Relaxed point defects in In2TeS4 (I4/m)

Each is one defect in a periodic cell, named by the atoms that it adds and removes. Nearby atoms may have rearranged, and its site needn't be the most stable one. Unless it was free, the lattice is the bulk crystal's, which may come from another functional.

One Te vacancy (In18S36Te8), relaxed in r2SCAN+rVV10:
62
Lattice="-3.6389 -3.6389 -10.1323 -3.6389 10.9166 -3.3774 3.6389 10.9166 -16.8872" pbc="T T T"
S -1.343 12.194 -27.04
S -2.299 15.86 -26.973
In -0.277 10.778 -25.313
In -3.601 14.513 -25.327
S -2.32 13.242 -23.602
S -1.251 16.932 -23.569
S -1.355 9.53 -23.482
In 0.038 10.961 -21.963
In -3.646 14.535 -21.929
In -0.049 18.438 -21.91
S -1.272 4.915 -20.265
Te 0.034 7.252 -20.256
S 1.388 9.639 -20.314
S -1.277 12.189 -20.253
Te -0.056 14.699 -20.34
S -2.399 15.907 -20.254
S -2.364 8.575 -20.224
S -4.894 13.197 -20.231
In 0.11 10.906 -18.631
In -3.578 14.507 -18.563
In -0.048 18.374 -18.611
In -3.625 7.238 -18.546
Te -3.625 3.614 -16.885
S -2.289 5.959 -16.878
S 2.264 8.699 -16.859
S -1.155 9.655 -16.898
S 1.273 12.477 -16.885
S -2.236 13.258 -16.876
S -1.235 16.903 -16.927
S -4.881 8.548 -16.83
Te -3.554 10.848 -16.833
In 0.192 10.821 -15.167
In -3.636 7.143 -15.137
S -1.252 12.134 -13.565
S -1.267 4.873 -13.505
S -5.005 5.981 -13.509
Te 0.023 7.22 -13.484
S -2.353 8.547 -13.49
Te -0.053 14.526 -13.454
S -2.356 1.159 -13.376
S 1.391 9.592 -13.413
In -3.919 -0.117 -11.899
In -3.661 7.147 -11.862
In 0.038 3.579 -11.82
In 0.006 10.913 -11.791
S -3.888 -2.142 -10.168
S -1.25 2.25 -10.15
S -4.915 8.516 -10.158
Te -3.611 10.821 -10.184
S -2.289 13.24 -10.182
Te -3.603 3.624 -10.136
S 1.262 4.939 -10.129
S -2.304 5.94 -10.126
S -1.265 9.561 -10.114
In -0.021 3.596 -8.45
In -3.621 7.231 -8.441
S -2.394 1.162 -6.946
S -2.311 8.6 -6.815
S -1.297 4.888 -6.748
In 0.099 3.629 -5.104
S -1.378 2.298 -3.593
S -2.392 6.067 -3.402
